Relaxed structures from a DFT study of F on O's site next to N on O's site in HfO2 (Pca21)

They can include metastable forms and reference structures, such as a clean host or a free molecule. Learned potentials proposed many of the starting structures, and made any amorphous part.

A periodic cell (FHf48NO94, charge -2), relaxed in DD-r2SCAN (21.2% exact exchange):
144
Lattice="-5.2256 -10.0338 5.043 -5.2256 5.0169 -10.086 5.2256 -5.0169 -10.086" pbc="T T T"
Hf -0.159 -1.13 -17.731
N -1.305 -4.863 -16.397
O -1.415 0.095 -16.386
O -3.273 -2.828 -15.833
F -0.662 -2.191 -15.77
Hf -2.191 -6.23 -15.055
Hf 0.198 -4.101 -15.111
Hf -2.53 -1.139 -15.08
O -3.84 -5.232 -13.903
O -3.848 -0.166 -13.876
O -1.225 0.18 -13.872
O -1.282 -4.679 -13.761
O -4.518 -2.845 -13.356
O -4.58 -7.924 -13.256
O 0.694 -2.87 -13.303
O -1.946 -2.118 -13.304
O -2.008 -7.151 -13.127
Hf -0.198 -6.203 -12.68
Hf -2.811 -8.882 -12.564
Hf -5.385 -6.182 -12.624
Hf -2.805 -3.866 -12.615
Hf 2.447 -3.834 -12.579
Hf -0.175 -1.206 -12.599
Hf -2.77 1.176 -12.6
O -4.012 -5.221 -11.353
O -4.01 -0.2 -11.37
O -4.052 -10.265 -11.336
O -1.416 -9.871 -11.344
O 1.228 -5.226 -11.347
O -1.399 -4.824 -11.316
O 3.825 -4.821 -11.34
O -1.408 0.177 -11.341
O -5.921 -2.173 -10.873
O -5.929 -7.197 -10.809
O -3.307 -2.858 -10.81
O 1.904 -2.861 -10.78
O -0.694 -2.166 -10.773
O -3.315 2.161 -10.818
O -3.314 -7.923 -10.726
O -0.691 -7.185 -10.742
Hf -2.455 -11.247 -10.084
Hf -5.072 -8.864 -10.064
Hf 0.181 -8.858 -10.079
Hf -2.426 -6.2 -10.09
Hf 2.767 -6.197 -10.078
Hf 0.158 -3.885 -10.091
Hf -5.052 -3.84 -10.08
Hf -2.453 -1.187 -10.077
Hf -5.052 1.172 -10.111
O -3.83 -0.155 -8.859
O -6.458 0.208 -8.907
O -3.838 -10.251 -8.826
O -1.226 -9.839 -8.835
O -3.814 -5.224 -8.832
O 1.398 -5.207 -8.814
O -6.389 -4.832 -8.81
O -1.219 -4.83 -8.811
O 3.991 -4.811 -8.83
O -1.218 0.191 -8.824
O -7.132 -2.166 -8.493
O -4.466 -2.83 -8.352
O -1.914 -12.198 -8.283
O -4.549 -7.901 -8.252
O 0.698 -7.872 -8.277
O -7.125 -7.2 -8.287
O 0.699 -2.865 -8.256
O -4.526 2.169 -8.281
O -1.931 -7.172 -8.245
O 3.331 -7.17 -8.222
O -1.906 -2.15 -8.25
Hf -0.155 -11.18 -7.576
Hf -2.794 -8.875 -7.574
Hf -0.176 -6.208 -7.558
Hf -2.814 -3.853 -7.561
Hf -0.16 -1.159 -7.567
Hf -5.452 -1.137 -7.628
Hf -2.781 1.157 -7.556
Hf 2.487 -8.927 -7.534
Hf -5.387 -6.178 -7.524
Hf 2.437 -3.839 -7.549
Hf -7.884 -3.713 -7.429
O 1.156 -10.152 -6.369
O -4.017 -10.238 -6.303
O -1.427 -9.84 -6.309
O -9.253 -5.174 -6.275
O -4.026 -5.171 -6.309
O 1.189 -5.193 -6.295
O -6.689 -4.988 -6.313
O -1.41 -4.807 -6.303
O -6.209 -2.556 -6.265
O -3.902 -0.309 -6.348
O -1.352 0.221 -6.298
O -0.721 -12.178 -5.761
O -3.32 -7.873 -5.758
O -0.689 -2.147 -5.756
O -3.365 2.119 -5.76
O -5.933 -7.221 -5.727
O -0.697 -7.169 -5.747
O 1.928 -2.863 -5.733
O -8.576 -2.827 -5.654
O -3.328 -2.848 -5.693
Hf 0.181 -8.886 -5.063
Hf -2.477 -6.164 -5.062
Hf 0.16 -13.846 -5.044
Hf -2.452 -11.199 -5.046
Hf -5.059 -8.878 -5.042
Hf -7.686 -6.199 -5.03
Hf 0.151 -3.83 -5.043
Hf -2.395 -1.159 -5.043
Hf -5.088 -3.647 -4.938
O -3.832 -10.232 -3.775
O -1.222 -9.833 -3.793
O -9.09 -5.227 -3.775
O -3.846 -5.215 -3.793
O -6.484 -4.785 -3.782
O -1.222 -4.827 -3.807
O -3.761 -0.182 -3.76
O -1.181 0.193 -3.773
O -1.924 -12.19 -3.236
O -4.538 -7.881 -3.232
O -7.144 -7.169 -3.205
O -1.934 -7.166 -3.243
O 0.698 -2.846 -3.226
O -1.898 -2.157 -3.22
O -4.527 -2.947 -3.056
Hf -2.782 -8.862 -2.524
Hf -5.399 -6.169 -2.537
Hf -0.177 -6.197 -2.546
Hf -2.765 -3.853 -2.527
Hf -0.13 -1.133 -2.502
O -1.395 -9.848 -1.263
O -4.012 -5.214 -1.282
O -1.367 -4.814 -1.305
O -3.993 -10.238 -1.245
O -3.323 -7.867 -0.757
O -5.92 -7.18 -0.689
O -3.259 -2.897 -0.662
O -0.68 -2.131 -0.683
Hf -2.454 -6.166 -0.076
Hf -2.433 -11.181 0.034
Hf -5.007 -8.855 0.04
O -3.823 -5.227 1.23
O -3.775 -10.193 1.295
O -4.495 -7.862 1.86

A periodic cell (FHf48NO94, charge +1, net moment 1 μB), relaxed in r2SCAN:
144
Lattice="-5.2462 -10.0603 5.0588 -5.2462 5.0301 -10.1176 5.2462 -5.0301 -10.1176" pbc="T T T"
Hf -0.123 -1.066 -17.797
O -1.365 -4.802 -16.409
O -1.409 0.104 -16.449
O -3.278 -2.859 -15.87
F -0.644 -2.164 -15.798
Hf -2.442 -6.202 -15.16
Hf 0.235 -3.98 -15.126
Hf -2.541 -1.129 -15.136
O -3.828 -5.216 -13.901
O -1.201 -4.855 -13.882
O -3.855 -0.184 -13.896
O -1.231 0.189 -13.919
O -4.541 -7.891 -13.36
O -4.54 -2.853 -13.355
O 0.702 -2.871 -13.366
O -1.915 -2.173 -13.383
O -1.924 -7.196 -13.346
Hf -2.785 -8.877 -12.639
Hf -5.416 -6.202 -12.646
Hf -0.171 -6.226 -12.61
Hf -2.788 -3.856 -12.634
Hf 2.46 -3.845 -12.634
Hf -0.173 -1.175 -12.643
Hf -2.795 1.192 -12.628
O -4.036 -10.261 -11.373
O -1.408 -9.866 -11.38
O -4.033 -5.228 -11.375
O 1.21 -5.207 -11.381
O -1.414 -4.84 -11.364
O 3.857 -4.823 -11.398
O -4.034 -0.192 -11.374
O -1.407 0.191 -11.385
O -3.322 -7.9 -10.82
O -5.955 -7.217 -10.838
O -0.705 -7.199 -10.81
O -3.325 -2.861 -10.827
O 1.928 -2.861 -10.821
O -5.95 -2.161 -10.815
O -0.704 -2.17 -10.829
O -3.325 2.165 -10.812
Hf -2.455 -11.235 -10.116
Hf -5.075 -8.885 -10.103
Hf 0.171 -8.896 -10.112
Hf -2.459 -6.202 -10.104
Hf 2.797 -6.2 -10.149
Hf -5.076 -3.859 -10.117
Hf 0.168 -3.854 -10.108
Hf -2.459 -1.166 -10.113
Hf -5.086 1.173 -10.114
O -1.23 -9.865 -8.855
O -6.465 -4.834 -8.855
O 4.034 -4.767 -8.876
O -1.225 0.2 -8.858
O -3.85 -10.263 -8.849
O -3.841 -5.221 -8.848
O 1.431 -5.25 -8.833
O -1.208 -4.84 -8.843
O -3.852 -0.177 -8.844
O -6.482 0.206 -8.839
O -1.926 -12.222 -8.297
O -4.55 -7.897 -8.3
O 0.701 -7.916 -8.276
O -7.17 -7.188 -8.29
O -1.926 -7.193 -8.282
N 3.358 -7.197 -8.268
O -4.545 -2.863 -8.293
O 0.704 -2.874 -8.29
O -7.172 -2.152 -8.287
O -1.923 -2.162 -8.296
O -4.587 2.187 -8.281
Hf -0.177 -11.231 -7.591
Hf -2.794 -8.893 -7.584
Hf 2.436 -8.948 -7.574
Hf -5.411 -6.195 -7.589
Hf -0.17 -6.212 -7.581
Hf -8.036 -3.859 -7.596
Hf -2.787 -3.86 -7.583
Hf 2.456 -3.85 -7.581
Hf -5.417 -1.18 -7.59
Hf -0.169 -1.163 -7.601
Hf -2.798 1.181 -7.585
O -4.03 -10.257 -6.322
O 1.222 -10.265 -6.306
O -1.401 -9.859 -6.323
O -9.261 -5.222 -6.33
O -4.026 -5.23 -6.322
O 1.199 -5.219 -6.305
O -6.641 -4.826 -6.328
O -1.407 -4.836 -6.316
O -3.997 -0.234 -6.317
O -1.402 0.202 -6.332
O -0.701 -12.21 -5.769
O -3.32 -7.9 -5.762
O -5.947 -7.193 -5.77
O -0.686 -7.191 -5.752
O -8.552 -2.858 -5.768
O -3.31 -2.881 -5.757
O 1.935 -2.886 -5.75
O -5.935 -2.151 -5.761
O -0.689 -2.157 -5.774
O -3.363 2.16 -5.764
Hf 0.184 -13.887 -5.088
Hf -2.454 -11.222 -5.056
Hf -5.076 -8.886 -5.059
Hf -7.685 -6.196 -5.071
Hf -2.454 -6.204 -5.055
Hf -5.072 -3.86 -5.06
Hf 0.152 -3.848 -5.051
Hf -2.426 -1.191 -5.065
Hf 0.177 -8.886 -5.048
O -3.846 -10.254 -3.794
O -1.211 -9.859 -3.794
O -9.083 -5.207 -3.811
O -3.845 -5.229 -3.794
O -6.466 -4.835 -3.795
O -1.22 -4.838 -3.785
O -3.834 -0.206 -3.792
O -1.22 0.193 -3.802
O -1.933 -12.208 -3.226
O -4.556 -7.9 -3.233
O -7.189 -7.186 -3.235
O -1.931 -7.193 -3.225
O -4.551 -2.869 -3.24
O 0.696 -2.864 -3.229
O -1.917 -2.165 -3.237
Hf -2.796 -8.891 -2.526
Hf -5.42 -6.202 -2.529
Hf -0.184 -6.205 -2.513
Hf -2.799 -3.86 -2.533
Hf -0.163 -1.16 -2.535
O -4.027 -10.263 -1.265
O -1.404 -9.867 -1.263
O -4.031 -5.227 -1.264
O -1.412 -4.827 -1.253
O -3.326 -7.9 -0.703
O -5.96 -7.199 -0.708
O -3.341 -2.853 -0.733
O -0.695 -2.152 -0.697
Hf -2.455 -11.234 -0.003
Hf -5.078 -8.89 -0.002
Hf -2.46 -6.206 -0.003
O -3.842 -10.258 1.26
O -3.864 -5.253 1.26
O -4.554 -7.906 1.833

A periodic cell (FHf48NO94), relaxed in r2SCAN:
144
Lattice="-5.2462 -10.0603 5.0588 -5.2462 5.0301 -10.1176 5.2462 -5.0301 -10.1176" pbc="T T T"
Hf -0.165 -1.171 -17.724
O -1.403 0.216 -16.515
O -1.403 -4.845 -16.439
O -0.733 -2.173 -15.903
O -3.312 -2.869 -15.846
Hf -2.446 -1.067 -15.255
Hf -2.453 -6.212 -15.183
Hf 0.16 -3.848 -15.185
O -3.875 -5.281 -13.901
O -1.257 -4.81 -13.899
O -3.887 -0.25 -13.934
N -1.245 0.105 -13.913
O 0.653 -2.839 -13.377
O -4.564 -7.918 -13.35
O -1.935 -7.19 -13.347
O -4.525 -2.894 -13.326
F -1.965 -2.25 -13.335
Hf 2.434 -3.849 -12.653
Hf -2.753 1.113 -12.688
Hf -2.808 -8.89 -12.631
Hf -5.447 -6.236 -12.64
Hf -0.178 -6.208 -12.647
Hf -2.868 -3.997 -12.601
Hf -0.104 -1.091 -12.629
O -4.04 -10.273 -11.366
O -1.404 -9.865 -11.375
O -4.042 -5.248 -11.375
O 1.202 -5.212 -11.391
O -1.425 -4.867 -11.368
O 3.829 -4.832 -11.402
O -4.004 -0.216 -11.397
O -1.389 0.204 -11.335
O -0.732 -2.181 -10.872
O -3.311 -7.905 -10.821
O -5.953 -7.207 -10.813
O -0.685 -7.198 -10.816
O -3.326 -2.885 -10.832
O 1.908 -2.847 -10.839
O -5.942 -2.163 -10.817
O -3.309 2.153 -10.813
Hf -2.45 -11.231 -10.115
Hf -5.119 -8.929 -10.074
Hf 0.18 -8.892 -10.109
Hf -2.456 -6.237 -10.094
Hf 2.794 -6.199 -10.132
Hf -5.089 -3.854 -10.101
Hf 0.15 -3.85 -10.13
Hf -2.451 -1.182 -10.11
Hf -5.055 1.171 -10.132
O -3.842 -5.224 -8.851
O 1.398 -5.223 -8.87
O 4.021 -4.837 -8.885
O -3.841 -0.2 -8.855
O -6.456 0.201 -8.852
O -3.79 -10.234 -8.83
O -1.199 -9.863 -8.844
O -6.469 -4.833 -8.844
O -1.216 -4.83 -8.848
O -1.216 0.191 -8.834
O -1.931 -12.22 -8.288
O -4.531 -7.884 -8.277
O 0.703 -7.892 -8.285
O -7.174 -7.186 -8.276
O -1.911 -7.185 -8.286
O 3.314 -7.181 -8.3
O -4.55 -2.866 -8.293
O 0.687 -2.855 -8.319
O -7.17 -2.163 -8.288
O -1.925 -2.167 -8.297
O -4.55 2.157 -8.297
Hf -0.163 -11.229 -7.582
Hf -2.773 -8.868 -7.574
Hf 2.46 -8.871 -7.567
Hf -5.42 -6.204 -7.581
Hf -0.164 -6.193 -7.592
Hf -8.041 -3.862 -7.588
Hf -2.795 -3.86 -7.585
Hf 2.435 -3.848 -7.627
Hf -5.417 -1.165 -7.59
Hf -0.171 -1.165 -7.579
Hf -2.796 1.171 -7.588
O 1.22 -10.252 -6.311
O -4.014 -10.224 -6.309
O -1.396 -9.857 -6.316
O -9.279 -5.229 -6.325
O -4.025 -5.223 -6.32
O 1.228 -5.206 -6.346
O -6.655 -4.83 -6.317
O -1.4 -4.832 -6.322
O -4.03 -0.194 -6.325
O -1.411 0.197 -6.318
O -0.701 -12.222 -5.762
O -0.69 -7.184 -5.762
O -8.571 -2.868 -5.767
O -3.324 -2.866 -5.763
O 1.917 -2.868 -5.785
O -5.944 -2.161 -5.755
O -0.706 -2.16 -5.764
O -3.327 2.163 -5.762
O -3.313 -7.89 -5.748
O -5.931 -7.176 -5.746
Hf 0.166 -13.923 -5.069
Hf -2.447 -11.219 -5.06
Hf 0.18 -8.875 -5.051
Hf -7.705 -6.212 -5.059
Hf -2.451 -6.193 -5.054
Hf -5.082 -3.863 -5.055
Hf 0.16 -3.851 -5.054
Hf -2.461 -1.167 -5.056
Hf -5.079 -8.868 -5.032
O -3.84 -10.253 -3.788
O -1.221 -9.864 -3.784
O -9.093 -5.233 -3.791
O -3.847 -5.228 -3.788
O -6.47 -4.83 -3.786
O -1.233 -4.828 -3.791
O -3.862 -0.186 -3.796
O -1.225 0.194 -3.797
O 0.71 -2.88 -3.252
O -1.935 -12.221 -3.25
O -4.547 -7.895 -3.215
O -7.17 -7.194 -3.229
O -1.916 -7.198 -3.235
O -4.55 -2.866 -3.233
O -1.928 -2.163 -3.236
Hf -2.79 -8.891 -2.517
Hf -5.422 -6.194 -2.523
Hf -0.172 -6.207 -2.534
Hf -2.793 -3.86 -2.527
Hf -0.167 -1.183 -2.537
O -4.032 -10.254 -1.258
O -1.411 -9.876 -1.252
O -4.023 -5.228 -1.257
O -1.392 -4.838 -1.268
O -3.315 -7.897 -0.694
O -5.944 -7.191 -0.699
O -3.316 -2.868 -0.709
O -0.693 -2.162 -0.711
Hf -2.455 -11.248 0.014
Hf -5.078 -8.887 0.005
Hf -2.448 -6.196 0.009
O -3.847 -10.257 1.268
O -3.828 -5.218 1.279
O -4.551 -7.896 1.827

A periodic cell (FHf48NO94, charge -2), relaxed in r2SCAN:
144
Lattice="-5.2462 -10.0603 5.0588 -5.2462 5.0301 -10.1176 5.2462 -5.0301 -10.1176" pbc="T T T"
Hf -0.16 -1.131 -17.788
N -1.313 -4.869 -16.45
O -1.424 0.097 -16.436
O -3.286 -2.835 -15.881
F -0.665 -2.198 -15.819
Hf 0.198 -4.119 -15.158
Hf -2.208 -6.235 -15.109
Hf -2.539 -1.142 -15.127
O -3.854 -5.247 -13.943
O -3.86 -0.166 -13.918
O -1.224 0.183 -13.913
O -1.289 -4.684 -13.799
O -4.538 -2.85 -13.396
O -4.593 -7.939 -13.302
O 0.695 -2.877 -13.34
O -1.957 -2.121 -13.342
O -1.996 -7.185 -13.201
Hf -5.407 -6.198 -12.665
Hf -0.198 -6.211 -12.721
Hf -2.82 -3.874 -12.655
Hf -2.819 -8.905 -12.609
Hf 2.457 -3.841 -12.619
Hf -0.177 -1.21 -12.641
Hf -2.781 1.179 -12.643
O -4.072 -10.294 -11.37
O -1.428 -9.897 -11.378
O -4.032 -5.236 -11.385
O 1.227 -5.241 -11.378
O 3.836 -4.832 -11.373
O -4.03 -0.203 -11.403
O -1.417 0.181 -11.375
O -1.409 -4.838 -11.348
O -5.943 -2.178 -10.904
O -3.326 2.166 -10.852
O -3.326 -7.938 -10.768
O -5.952 -7.218 -10.843
O -0.698 -7.209 -10.786
O -3.318 -2.865 -10.84
O 1.914 -2.867 -10.811
O -0.695 -2.172 -10.805
Hf -2.466 -11.28 -10.119
Hf -5.09 -8.888 -10.1
Hf 0.181 -8.88 -10.111
Hf -2.435 -6.217 -10.12
Hf 2.778 -6.212 -10.111
Hf 0.16 -3.894 -10.123
Hf -5.071 -3.848 -10.112
Hf -2.461 -1.188 -10.111
Hf -5.072 1.175 -10.145
O -3.847 -10.279 -8.852
O -1.226 -9.863 -8.86
O -3.824 -5.241 -8.854
O 4.012 -4.82 -8.856
O -3.842 -0.158 -8.885
O -6.481 0.211 -8.934
O 1.409 -5.221 -8.839
O -6.409 -4.844 -8.837
O -1.218 -4.841 -8.836
O -1.219 0.192 -8.85
O -7.164 -2.17 -8.515
O -4.489 -2.839 -8.374
O -1.923 -12.23 -8.307
O -4.566 -7.919 -8.281
O 0.699 -7.89 -8.305
O -7.154 -7.219 -8.311
O -1.937 -7.194 -8.273
O 0.7 -2.872 -8.279
O -1.915 -2.156 -8.275
O -4.546 2.175 -8.306
O 3.342 -7.189 -8.248
Hf -5.476 -1.138 -7.652
Hf -0.154 -11.208 -7.602
Hf -2.805 -8.9 -7.601
Hf 2.499 -8.949 -7.559
Hf -5.409 -6.194 -7.551
Hf -0.176 -6.224 -7.583
Hf -2.826 -3.861 -7.587
Hf 2.447 -3.848 -7.573
Hf -0.162 -1.162 -7.593
Hf -2.795 1.159 -7.58
Hf -7.921 -3.722 -7.455
O 1.162 -10.182 -6.383
O -3.921 -0.319 -6.366
O -4.035 -10.266 -6.32
O -1.435 -9.863 -6.326
O -9.295 -5.19 -6.292
O -4.051 -5.183 -6.322
O 1.188 -5.208 -6.312
O -6.72 -4.999 -6.333
O -1.421 -4.819 -6.32
O -6.224 -2.555 -6.271
O -1.362 0.222 -6.316
O -0.722 -12.21 -5.78
O -3.332 -7.892 -5.777
O -0.698 -7.189 -5.765
O -0.691 -2.154 -5.773
O -3.377 2.122 -5.777
O -5.954 -7.24 -5.744
O -3.336 -2.859 -5.711
O 1.937 -2.87 -5.749
O -8.61 -2.83 -5.681
Hf 0.162 -13.881 -5.063
Hf -2.46 -11.228 -5.064
Hf -5.078 -8.901 -5.059
Hf 0.181 -8.908 -5.08
Hf -2.485 -6.181 -5.079
Hf 0.152 -3.84 -5.061
Hf -2.404 -1.163 -5.06
Hf -7.716 -6.218 -5.047
Hf -5.101 -3.673 -4.961
O -3.843 -10.262 -3.784
O -1.223 -9.857 -3.803
O -9.12 -5.241 -3.785
O -3.856 -5.236 -3.8
O -6.499 -4.806 -3.794
O -1.223 -4.839 -3.818
O -3.773 -0.186 -3.766
O -1.182 0.194 -3.783
O -1.942 -7.188 -3.253
O -1.932 -12.223 -3.246
O -4.558 -7.903 -3.241
O -7.174 -7.193 -3.214
O 0.7 -2.852 -3.237
O -1.906 -2.164 -3.23
O -4.543 -2.944 -3.083
Hf -0.18 -6.213 -2.555
Hf -2.794 -8.886 -2.533
Hf -5.422 -6.189 -2.545
Hf -2.78 -3.861 -2.538
Hf -0.132 -1.136 -2.512
O -1.406 -9.873 -1.264
O -4.035 -5.228 -1.282
O -1.379 -4.824 -1.307
O -4.014 -10.269 -1.246
O -3.335 -7.888 -0.758
O -5.942 -7.201 -0.689
O -3.276 -2.899 -0.669
O -0.683 -2.139 -0.685
Hf -2.465 -6.182 -0.078
Hf -2.443 -11.211 0.033
Hf -5.028 -8.88 0.037
O -3.833 -5.242 1.238
O -3.783 -10.219 1.303
O -4.517 -7.882 1.863
